Relaxed crystal structures

K4HgAs2 (R-3m), relaxed in HSE06:
{"group": "R-3m", "cell": {"a": 5.794, "c": 27.99}, "sites": [["K", "6c", 0, 0, 0.2074], ["K", "6c", 0, 0, 0.391], ["Hg", "3a", 0, 0, 0], ["As", "6c", 0, 0, 0.0889]]}

K4HgP2 (R-3m), relaxed in HSE06:
{"group": "R-3m", "cell": {"a": 5.684, "c": 27.144}, "sites": [["K", "6c", 0, 0, 0.2071], ["K", "6c", 0, 0, 0.3923], ["Hg", "3a", 0, 0, 0], ["P", "6c", 0, 0, 0.0881]]}

K4PtS2 (R-3m), relaxed in HSE06:
{"group": "R-3m", "cell": {"a": 5.353, "c": 25.97}, "sites": [["K", "6c", 0, 0, 0.2099], ["K", "6c", 0, 0, 0.3795], ["Pt", "3a", 0, 0, 0], ["S", "6c", 0, 0, 0.0895]]}

K4PtH2 (R-3m), relaxed in HSE06:
{"group": "R-3m", "cell": {"a": 5.158, "c": 30.391}, "sites": [["K", "6c", 0, 0, 0.1205], ["K", "6c", 0, 0, 0.296], ["Pt", "3a", 0, 0, 0], ["H", "6c", 0, 0, 0.2086]]}

K4Ag2Te (R-3m), relaxed in HSE06:
{"group": "R-3m", "cell": {"a": 5.961, "c": 30.233}, "sites": [["K", "6c", 0, 0, 0.1156], ["K", "6c", 0, 0, 0.3639], ["Te", "3a", 0, 0, 0], ["Ag", "6c", 0, 0, 0.2341]]}

K4PtAu2 (R-3m), relaxed in HSE06:
{"group": "R-3m", "cell": {"a": 5.648, "c": 27.894}, "sites": [["K", "6c", 0, 0, 0.1151], ["K", "6c", 0, 0, 0.3641], ["Pt", "3a", 0, 0, 0], ["Au", "6c", 0, 0, 0.2397]]}

K4H2O (R-3m), relaxed in HSE06:
{"group": "R-3m", "cell": {"a": 4.574, "c": 28.652}, "sites": [["K", "6c", 0, 0, 0.1144], ["K", "6c", 0, 0, 0.3047], ["O", "3a", 0, 0, 0], ["H", "6c", 0, 0, 0.2124]]}

K4BeSb2 (R-3m), relaxed in HSE06:
{"group": "R-3m", "cell": {"a": 5.962, "c": 27.864}, "sites": [["K", "6c", 0, 0, 0.2088], ["K", "6c", 0, 0, 0.3748], ["Be", "3a", 0, 0, 0], ["Sb", "6c", 0, 0, 0.0814]]}

K4BeN2 (R-3m), relaxed in HSE06:
{"group": "R-3m", "cell": {"a": 5, "c": 20.737}, "sites": [["K", "6c", 0, 0, 0.207], ["K", "6c", 0, 0, 0.3832], ["Be", "3a", 0, 0, 0], ["N", "6c", 0, 0, 0.0745]]}

K4PtO2 (R-3m), relaxed in HSE06:
{"group": "R-3m", "cell": {"a": 4.902, "c": 21.747}, "sites": [["K", "6c", 0, 0, 0.2127], ["K", "6c", 0, 0, 0.3937], ["Pt", "3a", 0, 0, 0], ["O", "6c", 0, 0, 0.0951]]}
